Relaxed structures from a DFT study of interstitial F at the 1/2⟨111⟩ screw dislocation in W (Im-3m)

They can include metastable forms and reference structures, such as a clean host or a free molecule. Learned potentials proposed many of the starting structures, and made any amorphous part.

The defect in the dipole's cell (FW693), relaxed in PBEsol with the first 495 atoms held:
694
Lattice="27.0911 -24.573 1.3645 27.0911 24.573 -1.3645 0 0 8.1959" pbc="T T T"
W 27.739 21.22 -1.048
W 14.846 12.286 -0.56
W 38.057 12.286 -0.622
W 18.725 10.058 -0.394
W 34.188 10.056 -0.444
W 18.725 14.513 -0.394
W 34.188 14.516 -0.444
W 18.73 5.598 -0.292
W 22.596 7.825 -0.271
W 30.321 7.82 -0.297
W 26.46 10.053 -0.285
W 22.595 12.285 -0.315
W 30.324 12.285 -0.341
W 26.46 14.517 -0.285
W 22.596 16.746 -0.27
W 30.321 16.75 -0.297
W 26.457 5.587 -0.202
W 26.457 18.983 -0.201
W 30.312 21.222 -0.164
W 18.73 1.13 -0.056
W 9.648 3.382 -0.082
W 22.593 3.359 -0.137
W 26.447 1.117 -0.048
W 26.448 23.455 -0.047
W 9.663 7.834 0.073
W 18.719 -3.354 0.215
W 14.889 -1.138 0.218
W 13.558 5.616 0.33
W 13.552 10.061 0.293
W 4.501 -1.111 0.377
W 50.966 -1.122 0.412
W 36.767 14.515 0.355
W 14.84 -5.6 0.491
W 8.349 1.134 0.536
W 17.436 7.83 0.506
W 17.432 12.285 0.46
W 32.9 12.285 0.502
W 32.897 16.749 0.546
W 4.494 3.365 0.618
W 21.306 10.056 0.584
W 29.036 10.053 0.603
W 25.172 12.285 0.616
W 21.306 14.514 0.584
W 29.035 14.518 0.603
W 13.577 1.143 0.677
W 17.444 3.369 0.681
W 21.307 5.595 0.679
W 29.031 5.586 0.688
W 25.172 7.822 0.658
W 25.172 16.748 0.659
W 29.031 18.985 0.689
W 10.966 -7.831 0.756
W 10.956 -3.378 0.835
W 25.167 3.355 0.781
W 25.166 21.217 0.783
W 21.302 1.125 0.865
W 8.365 5.604 0.854
W 7.092 -5.594 1.009
W 29.011 -3.359 1.044
W 17.446 -1.116 1.026
W 25.157 -1.118 0.955
W 25.147 -18.984 1.107
W 25.147 -5.588 1.108
W 21.292 -3.351 1.072
W 12.257 3.415 1.137
W 12.257 7.837 1.137
W 32.874 -18.973 1.198
W 21.283 -16.751 1.203
W 29.008 -16.746 1.177
W 25.144 -14.517 1.191
W 21.28 -12.286 1.248
W 29.009 -12.286 1.222
W 25.144 -10.054 1.192
W 21.283 -7.821 1.204
W 29.009 -7.825 1.177
W 7.067 -1.116 1.246
W 32.879 -14.514 1.3
W 32.879 -10.059 1.301
W 17.422 -5.593 1.263
W 16.141 10.059 1.327
W 35.477 12.286 1.317
W 17.416 -14.516 1.35
W 17.416 -10.056 1.35
W 13.556 -3.378 1.437
W 3.211 1.126 1.408
W 16.149 5.603 1.419
W 35.476 16.746 1.351
W 13.547 -12.287 1.528
W 36.758 -12.287 1.467
W 13.547 -7.831 1.515
W 20.017 7.828 1.501
W 23.884 10.054 1.53
W 31.611 10.053 1.461
W 20.015 12.285 1.454
W 27.748 12.285 1.518
W 23.884 14.516 1.531
W 31.611 14.518 1.461
W 20.017 16.743 1.502
W 10.935 1.141 1.594
W 7.069 3.37 1.591
W 23.882 5.591 1.617
W 27.747 7.82 1.56
W 27.747 16.75 1.561
W 23.882 18.98 1.618
W 31.605 18.983 1.552
W 16.163 1.133 1.737
W 20.019 3.365 1.655
W 27.739 3.351 1.683
W 27.739 21.22 1.684
W 9.673 -5.6 1.781
W 23.876 1.121 1.778
W 27.728 -23.452 1.859
W 20.012 -1.111 1.896
W 27.729 -1.121 1.861
W 10.956 5.617 1.943
W 23.865 -21.221 1.955
W 27.721 -18.98 2.021
W 27.722 -5.591 2.021
W 23.865 -3.352 1.955
W 23.857 -16.751 2.078
W 31.587 -16.744 2.137
W 27.72 -14.516 2.108
W 23.856 -12.286 2.12
W 27.72 -10.055 2.108
W 23.857 -7.821 2.079
W 31.587 -7.828 2.138
W 19.999 -5.588 2.088
W 5.793 -3.355 2.058
W 16.145 -3.365 2.138
W 9.624 -1.138 2.056
W 38.057 12.286 2.11
W 19.993 -14.518 2.177
W 31.589 -12.286 2.185
W 19.993 -10.054 2.177
W 1.929 -1.114 2.218
W 14.85 7.834 2.201
W 14.846 12.286 2.172
W 35.463 -14.513 2.311
W 16.127 -12.286 2.321
W 16.128 -7.826 2.288
W 5.783 1.13 2.329
W 52.247 1.117 2.321
W 18.725 10.058 2.338
W 34.188 10.056 2.288
W 18.725 14.513 2.338
W 34.188 14.516 2.288
W 14.865 3.382 2.354
W 18.73 5.598 2.44
W 30.321 7.82 2.435
W 26.46 10.053 2.447
W 22.595 12.285 2.417
W 30.324 12.285 2.391
W 26.46 14.517 2.447
W 30.321 16.75 2.435
W 39.348 -12.287 2.501
W 12.256 -10.059 2.502
W 12.257 -5.603 2.502
W 12.258 -1.144 2.499
W 26.457 5.587 2.53
W 22.596 7.825 2.461
W 22.596 16.746 2.462
W 26.457 18.983 2.531
W 9.648 3.382 2.65
W 22.593 3.359 2.595
W 30.312 21.222 2.568
W 18.73 1.13 2.676
W 26.447 1.117 2.684
W 26.448 23.455 2.685
W 22.584 -1.114 2.787
W 9.663 7.834 2.805
W 26.437 -21.217 2.856
W 8.368 -3.366 2.867
W 18.719 -3.354 2.947
W 26.438 -3.355 2.857
W 22.573 -18.986 2.95
W 30.297 -18.976 2.959
W 26.432 -16.749 2.979
W 22.568 -14.518 3.035
W 26.432 -12.285 3.023
W 22.568 -10.053 3.035
W 26.432 -7.823 2.98
W 22.573 -5.587 2.95
W 14.889 -1.138 2.95
W 13.552 10.061 3.025
W 34.168 -16.743 3.132
W 30.298 -14.515 3.054
W 18.704 -12.286 3.137
W 30.298 -10.057 3.055
W 18.707 -7.823 3.093
W 4.501 -1.111 3.109
W 50.966 -1.122 3.144
W 13.558 5.616 3.062
W 36.767 14.515 3.087
W 34.172 -12.286 3.178
W 14.84 -5.6 3.223
W 17.436 7.83 3.238
W 17.432 12.285 3.192
W 32.9 12.285 3.234
W 38.052 -14.512 3.345
W 14.837 -10.058 3.283
W 8.349 1.134 3.268
W 21.306 10.056 3.316
W 29.036 10.053 3.335
W 25.172 12.285 3.348
W 21.306 14.514 3.316
W 29.035 14.518 3.335
W 32.897 16.749 3.278
W 13.577 1.143 3.409
W 4.494 3.365 3.35
W 17.444 3.369 3.413
W 21.307 5.595 3.411
W 29.031 5.586 3.42
W 25.172 7.822 3.39
W 25.172 16.748 3.391
W 29.031 18.985 3.421
W 10.966 -7.831 3.488
W 25.167 3.355 3.513
W 25.166 21.217 3.515
W 10.956 -3.378 3.567
W 21.302 1.125 3.597
W 8.365 5.604 3.586
W 7.092 -5.594 3.741
W 25.157 -1.118 3.687
W 29.011 -21.213 3.774
W 25.147 -18.984 3.839
W 25.147 -5.588 3.84
W 21.292 -3.351 3.804
W 29.011 -3.359 3.776
W 17.446 -1.116 3.758
W 32.874 -18.973 3.93
W 21.283 -16.751 3.935
W 29.008 -16.746 3.909
W 25.144 -14.517 3.923
W 25.144 -10.054 3.924
W 21.283 -7.821 3.936
W 29.009 -7.825 3.909
W 12.257 3.415 3.869
W 12.257 7.837 3.869
W 32.879 -14.514 4.032
W 21.28 -12.286 3.98
W 29.009 -12.286 3.954
W 32.879 -10.059 4.033
W 17.422 -5.593 3.995
W 7.067 -1.116 3.978
W 35.477 12.286 4.049
W 17.416 -14.516 4.082
W 17.416 -10.056 4.082
W 3.211 1.126 4.14
W 16.141 10.059 4.059
W 35.476 16.746 4.083
W 36.758 -12.287 4.199
W 13.547 -7.831 4.247
W 13.556 -3.378 4.169
W 16.149 5.603 4.151
W 20.017 7.828 4.233
W 31.611 10.053 4.193
W 20.015 12.285 4.186
W 31.611 14.518 4.193
W 20.017 16.743 4.234
W 13.547 -12.287 4.26
W 10.935 1.141 4.326
W 7.069 3.37 4.323
W 23.882 5.591 4.349
W 27.747 7.82 4.292
W 23.884 10.054 4.262
W 27.748 12.285 4.25
W 23.884 14.516 4.263
W 27.747 16.75 4.293
W 31.605 18.983 4.283
W 20.019 3.365 4.387
W 27.739 3.351 4.415
W 23.882 18.98 4.35
W 27.739 21.22 4.416
W 9.673 -5.6 4.513
W 16.163 1.133 4.469
W 23.876 1.121 4.51
W 27.728 -23.452 4.591
W 20.012 -1.111 4.628
W 27.729 -1.121 4.593
W 23.865 -21.221 4.687
W 23.865 -3.352 4.687
W 10.956 5.617 4.675
W 27.721 -18.98 4.753
W 23.857 -16.751 4.81
W 27.72 -14.516 4.84
W 27.72 -10.055 4.84
W 23.857 -7.821 4.811
W 19.999 -5.588 4.82
W 27.722 -5.591 4.753
W 5.793 -3.355 4.79
W 9.624 -1.138 4.788
W 38.057 12.286 4.842
W 31.587 -16.744 4.869
W 19.993 -14.518 4.909
W 23.856 -12.286 4.852
W 31.589 -12.286 4.917
W 19.993 -10.054 4.909
W 31.587 -7.828 4.87
W 16.145 -3.365 4.87
W 14.85 7.834 4.933
W 14.846 12.286 4.904
W 35.463 -14.513 5.043
W 16.128 -7.827 5.02
W 1.929 -1.114 4.95
W 34.188 10.056 5.02
W 34.188 14.516 5.02
W 16.127 -12.286 5.053
W 5.783 1.13 5.061
W 52.247 1.117 5.053
W 14.865 3.382 5.086
W 18.725 10.058 5.07
W 22.595 12.285 5.149
W 30.324 12.285 5.123
W 18.725 14.513 5.07
W 39.348 -12.287 5.233
W 12.256 -10.059 5.234
W 12.257 -5.603 5.234
W 12.258 -1.144 5.231
W 18.73 5.598 5.172
W 22.596 7.825 5.193
W 30.321 7.82 5.167
W 26.46 10.053 5.179
W 26.46 14.517 5.179
W 22.596 16.746 5.194
W 30.321 16.75 5.167
W 22.593 3.359 5.327
W 26.457 5.587 5.262
W 26.457 18.983 5.263
W 30.312 21.222 5.3
W 18.73 1.13 5.408
W 26.447 1.117 5.416
W 9.648 3.382 5.382
W 26.448 23.455 5.417
W 22.584 -1.114 5.519
W 9.663 7.834 5.537
W 26.437 -21.217 5.588
W 8.368 -3.366 5.599
W 26.438 -3.355 5.589
W 22.573 -18.986 5.682
W 30.297 -18.976 5.691
W 26.432 -16.749 5.711
W 26.432 -7.823 5.712
W 22.573 -5.587 5.682
W 18.719 -3.354 5.679
W 14.889 -1.138 5.682
W 22.568 -14.518 5.767
W 30.298 -14.515 5.786
W 26.432 -12.285 5.755
W 22.568 -10.053 5.767
W 30.298 -10.057 5.786
W 18.707 -7.823 5.825
W 4.501 -1.111 5.841
W 13.558 5.616 5.794
W 13.552 10.061 5.757
W 36.767 14.515 5.819
W 34.168 -16.743 5.864
W 18.704 -12.286 5.869
W 34.172 -12.286 5.91
W 50.966 -1.122 5.876
W 17.432 12.285 5.924
W 14.837 -10.058 6.015
W 14.84 -5.6 5.955
W 8.349 1.134 6
W 17.436 7.83 5.97
W 21.306 10.056 6.048
W 32.9 12.285 5.966
W 21.306 14.514 6.048
W 32.897 16.749 6.01
W 38.052 -14.512 6.077
W 13.577 1.143 6.141
W 4.494 3.365 6.082
W 17.444 3.369 6.145
W 21.307 5.595 6.143
W 25.172 7.822 6.122
W 29.036 10.053 6.067
W 25.172 12.285 6.08
W 29.035 14.518 6.067
W 25.172 16.748 6.123
W 10.966 -7.831 6.22
W 25.167 3.355 6.245
W 29.031 5.586 6.152
W 29.031 18.985 6.153
W 25.166 21.217 6.247
W 10.956 -3.378 6.299
W 21.302 1.125 6.329
W 8.365 5.604 6.318
W 25.157 -1.118 6.419
W 29.011 -21.213 6.506
W 7.092 -5.594 6.473
W 21.292 -3.351 6.536
W 29.011 -3.359 6.508
W 17.446 -1.116 6.49
W 25.147 -18.984 6.571
W 29.008 -16.746 6.641
W 29.009 -7.825 6.641
W 25.147 -5.588 6.572
W 12.257 3.415 6.601
W 12.257 7.837 6.601
W 32.874 -18.973 6.662
W 21.283 -16.751 6.667
W 25.144 -14.517 6.655
W 21.28 -12.286 6.712
W 29.009 -12.286 6.686
W 25.144 -10.054 6.655
W 21.283 -7.821 6.668
W 17.422 -5.593 6.727
W 7.067 -1.116 6.71
W 17.416 -14.516 6.814
W 32.879 -14.514 6.764
W 17.416 -10.056 6.814
W 32.879 -10.059 6.765
W 16.141 10.059 6.791
W 35.477 12.286 6.781
W 35.476 16.746 6.815
W 36.758 -12.287 6.931
W 13.556 -3.378 6.901
W 3.211 1.126 6.872
W 16.149 5.603 6.883
W 31.611 10.053 6.925
W 20.015 12.285 6.918
W 31.611 14.518 6.926
W 13.547 -12.287 6.992
W 13.547 -7.831 6.979
W 20.017 7.828 6.965
W 27.747 7.82 7.024
W 23.884 10.054 6.994
W 27.748 12.285 6.982
W 23.884 14.516 6.995
W 20.017 16.743 6.966
W 27.747 16.75 7.025
W 31.605 18.983 7.016
W 10.935 1.141 7.058
W 7.069 3.37 7.055
W 20.019 3.365 7.119
W 27.739 3.351 7.147
W 23.882 5.591 7.081
W 23.882 18.98 7.082
W 9.673 -5.6 7.245
W 16.163 1.133 7.201
W 23.876 1.121 7.242
W 27.728 -23.452 7.323
W 27.729 -1.121 7.325
W 23.865 -21.221 7.419
W 23.865 -3.352 7.419
W 20.012 -1.111 7.36
W 10.956 5.617 7.407
W 27.721 -18.98 7.485
W 23.857 -16.751 7.542
W 23.857 -7.821 7.543
W 27.722 -5.591 7.485
W 5.793 -3.355 7.522
W 9.624 -1.138 7.52
W 31.587 -16.744 7.601
W 19.993 -14.518 7.641
W 27.72 -14.516 7.572
W 23.856 -12.286 7.584
W 31.589 -12.286 7.649
W 19.993 -10.054 7.641
W 27.72 -10.055 7.572
W 31.587 -7.828 7.602
W 19.999 -5.588 7.552
W 16.145 -3.365 7.602
W 1.929 -1.114 7.682
W 14.85 7.834 7.665
W 35.463 -14.513 7.775
W 16.127 -12.286 7.785
W 16.128 -7.827 7.752
W 5.783 1.13 7.793
W 52.247 1.117 7.785
W 14.865 3.382 7.819
W 39.348 -12.287 7.966
W 12.256 -10.059 7.966
W 12.257 -5.603 7.966
W 12.258 -1.144 7.963
W 26.437 -21.217 8.32
W 8.368 -3.366 8.331
W 26.438 -3.355 8.321
W 22.584 -1.114 8.251
W 22.573 -18.986 8.414
W 30.297 -18.976 8.423
W 26.432 -16.749 8.443
W 26.432 -7.823 8.444
W 22.573 -5.587 8.414
W 22.568 -14.518 8.499
W 30.298 -14.515 8.518
W 26.432 -12.285 8.487
W 22.568 -10.053 8.499
W 30.298 -10.057 8.519
W 34.168 -16.743 8.596
W 18.704 -12.286 8.601
W 34.172 -12.286 8.642
W 18.707 -7.823 8.557
W 14.837 -10.058 8.748
W 38.052 -14.512 8.809
W 29.011 -21.213 9.238
W 30.307 3.352 -0.16
W 44.517 5.595 -0.112
W 40.651 3.357 0.066
W 40.64 7.835 0.147
W 34.145 -3.381 0.234
W 47.119 -3.371 0.284
W 37.85 -1.237 0.275
W 43.278 -1.145 0.35
W 36.762 5.6 0.427
W 36.767 10.059 0.356
W 47.115 1.11 0.522
W 32.896 7.824 0.549
W 38.052 -10.063 0.614
W 38.048 -5.622 0.575
W 32.87 3.358 0.704
W 47.093 5.59 0.719
W 21.31 18.973 0.678
W 41.94 -7.836 0.834
W 36.613 1.145 0.756
W 43.246 3.365 0.753
W 29.016 1.114 0.856
W 43.221 7.828 0.918
W 41.973 -3.396 1
W 32.859 -1.136 0.976
W 45.825 -5.605 1.07
W 39.346 5.609 1.135
W 39.348 10.062 1.137
W 32.87 -5.605 1.204
W 49.687 -3.362 1.226
W 36.718 -3.413 1.298
W 45.835 -1.136 1.3
W 16.141 14.51 1.328
W 36.755 -7.84 1.44
W 49.679 1.114 1.418
W 39.183 1.286 1.376
W 35.474 7.831 1.354
W 41.959 1.139 1.532
W 35.431 3.378 1.526
W 45.818 3.355 1.57
W 31.601 5.591 1.556
W 40.643 -10.063 1.658
W 40.651 -5.618 1.697
W 31.582 1.11 1.755
W 41.937 5.606 1.843
W 44.528 -7.835 1.869
W 35.395 -1.15 1.944
W 41.929 10.06 1.918
W 31.579 -3.369 1.99
W 44.545 -3.377 2.039
W 40.707 -1.108 2.102
W 38.057 7.837 2.125
W 35.452 -5.615 2.226
W 48.399 -1.129 2.225
W 38.012 3.418 2.233
W 35.464 -10.062 2.312
W 44.542 1.111 2.368
W 48.387 3.351 2.433
W 34.171 5.6 2.388
W 39.347 -7.839 2.502
W 39.356 -3.405 2.502
W 34.138 1.112 2.643
W 30.308 3.351 2.573
W 44.519 5.596 2.619
W 43.243 -5.612 2.781
W 30.297 -1.126 2.78
W 40.661 3.413 2.8
W 40.638 7.837 2.879
W 30.294 -5.598 2.961
W 34.15 -3.381 2.972
W 47.118 -3.372 3.015
W 38.013 -1.151 2.963
W 18.709 -16.747 3.089
W 34.166 -7.836 3.136
W 43.267 -1.135 3.08
W 36.767 10.059 3.089
W 36.748 5.62 3.163
W 38.053 -10.063 3.346
W 38.046 -5.617 3.308
W 47.111 1.111 3.251
W 32.895 7.825 3.282
W 32.876 3.356 3.438
W 47.094 5.591 3.45
W 21.31 18.973 3.411
W 36.699 1.135 3.471
W 43.247 3.37 3.482
W 41.941 -7.837 3.565
W 29.016 1.113 3.588
W 43.222 7.833 3.649
W 41.965 -3.391 3.716
W 32.859 -1.134 3.712
W 45.825 -5.605 3.801
W 32.871 -5.604 3.935
W 39.347 1.173 3.871
W 39.348 5.622 3.87
W 39.348 10.062 3.87
W 36.731 -3.391 4.022
W 49.687 -3.362 3.958
W 45.838 -1.134 4.026
W 49.679 1.113 4.15
W 35.474 7.832 4.089
W 16.14 14.51 4.06
W 36.755 -7.836 4.171
W 41.998 1.135 4.268
W 35.449 3.369 4.256
W 45.819 3.356 4.301
W 31.602 5.589 4.289
W 40.643 -10.063 4.39
W 40.649 -5.617 4.429
W 31.585 1.112 4.487
W 44.529 -7.836 4.601
W 41.947 5.621 4.576
W 41.929 10.059 4.65
W 31.579 -3.37 4.722
W 35.43 -1.134 4.659
W 44.546 -3.382 4.766
W 40.684 -1.149 4.776
W 38.035 3.414 4.939
W 38.057 7.837 4.86
W 35.464 -10.062 5.044
W 35.452 -5.611 4.956
W 48.399 -1.128 4.957
W 44.558 1.112 5.096
W 34.176 5.595 5.12
W 39.348 -7.839 5.234
W 39.339 -3.405 5.233
W 48.387 3.352 5.165
W 30.309 3.351 5.305
W 34.154 1.111 5.371
W 44.524 5.601 5.351
W 43.244 -5.616 5.511
W 30.297 -1.127 5.512
W 40.683 3.417 5.507
W 37.989 -1.11 5.638
W 40.639 7.837 5.615
W 30.295 -5.598 5.693
W 34.151 -3.376 5.699
W 47.118 -3.37 5.747
W 18.709 -16.747 5.822
W 43.302 -1.15 5.795
W 36.767 10.06 5.821
W 34.168 -7.835 5.867
W 36.759 5.606 5.896
W 38.045 -5.618 6.04
W 47.114 1.109 5.983
W 32.896 7.824 6.014
W 38.052 -10.063 6.078
W 21.31 18.973 6.142
W 36.739 1.139 6.206
W 32.878 3.355 6.169
W 43.265 3.378 6.213
W 47.095 5.592 6.183
W 41.941 -7.84 6.297
W 29.016 1.114 6.319
W 41.977 -3.413 6.439
W 32.861 -1.136 6.438
W 39.511 1.286 6.366
W 43.222 7.832 6.385
W 45.826 -5.607 6.533
W 39.35 5.609 6.605
W 39.348 10.062 6.602
W 32.871 -5.604 6.667
W 36.723 -3.397 6.738
W 49.687 -3.362 6.69
W 45.837 -1.137 6.762
W 35.475 7.827 6.821
W 16.141 14.51 6.792
W 36.756 -7.835 6.903
W 49.68 1.114 6.881
W 42.083 1.144 6.982
W 35.451 3.365 6.985
W 45.826 3.358 7.035
W 31.603 5.589 7.02
W 40.643 -10.063 7.122
W 40.648 -5.622 7.161
W 31.581 1.111 7.216
W 44.527 -7.835 7.334
W 41.934 5.6 7.312
W 35.419 -1.145 7.389
W 41.929 10.059 7.383
W 31.578 -3.369 7.453
W 44.551 -3.381 7.504
W 40.846 -1.236 7.463
W 38.056 7.835 7.592
W 35.451 -5.612 7.689
W 48.401 -1.129 7.689
W 38.045 3.357 7.673
W 35.464 -10.062 7.776
W 44.57 1.115 7.841
W 48.389 3.352 7.898
W 34.179 5.594 7.851
W 39.348 -7.842 7.966
W 39.348 -3.416 7.966
F 39.348 0.044 7.97
W 34.126 1.115 8.093
W 43.244 -5.613 8.244
W 30.295 -1.127 8.244
W 30.295 -5.598 8.425
W 18.709 -16.747 8.555
W 34.168 -7.834 8.599
